Relaxed surfaces of CuCo3Ga4 (Im-3m)

Miller indices refer to the conventional cell with roughly a = 5.8 Å. A slab's termination, or an adsorbate's site, needn't be the most stable one. Unless it was free, the lattice is the bulk crystal's, which may come from another functional.

A (110) slab with CO added as an adsorbate (1 C, 6 Co, 2 Cu, 8 Ga and 1 O atoms, net moment 0.8 μB), relaxed in RPBE with the first 8 atoms held:
18
Lattice="5.1002 0 0 -1.7001 4.8085 0 0 0 20.3865" pbc="T T F"
Cu 0 0 5.699
Ga 2.55 0 5.68
Ga -0.85 2.404 5.68
Co 1.7 2.404 5.955
Ga 0.85 1.202 7.902
Co 3.4 1.202 7.902
Co 0 3.606 7.902
Ga 2.55 3.606 7.902
Co -1.658 4.779 9.908
Ga -0.824 2.343 9.974
Ga 0.916 4.804 9.973
Cu 1.735 2.38 10.057
Co 0.128 3.517 11.858
Ga 1 1.077 12.217
Co 3.607 1.058 12.244
Ga 2.719 3.509 12.216
C 3.552 1.099 13.994
O 3.523 1.122 15.156

A (110) slab with CO added as an adsorbate (1 C, 6 Co, 2 Cu, 8 Ga and 1 O atoms, net moment 1.3 μB), relaxed in RPBE with the first 8 atoms held:
18
Lattice="5.1002 0 0 -1.7001 4.8085 0 0 0 20.3865" pbc="T T F"
Ga 0.838 1.185 5.59
Ga 2.562 3.624 5.59
Co 3.406 1.198 5.956
Co -0.006 3.611 5.956
Co 0 0 7.902
Ga 2.55 0 7.902
Ga -0.85 2.404 7.902
Cu 1.7 2.404 7.902
Co 3.379 1.217 9.928
Ga 0.857 1.149 10.012
Co 0.07 3.557 9.965
Ga 2.602 3.618 10.013
Ga -0.783 2.337 12.073
Ga 0.939 4.766 12.073
Co 1.782 2.345 12.231
Cu -1.605 4.746 12.179
C 1.769 2.358 13.982
O 1.762 2.367 15.145

A (110) slab (6 Co, 2 Cu and 8 Ga atoms, net moment 0.3 μB), relaxed in RPBE with the first 8 atoms held:
16
Lattice="5.1002 0 0 -1.7001 4.8085 0 0 0 20.3865" pbc="T T F"
Cu 0 0 5.699
Ga 2.55 0 5.68
Ga -0.85 2.404 5.68
Co 1.7 2.404 5.955
Ga 0.85 1.202 7.902
Co 3.4 1.202 7.902
Co 0 3.606 7.902
Ga 2.55 3.606 7.902
Co -1.689 4.801 9.859
Ga -0.837 2.397 9.962
Ga 0.861 4.798 9.962
Cu 1.717 2.392 10.116
Co 3.423 1.186 11.926
Co 0.022 3.591 11.925
Ga 0.846 1.15 12.321
Ga 2.598 3.627 12.321
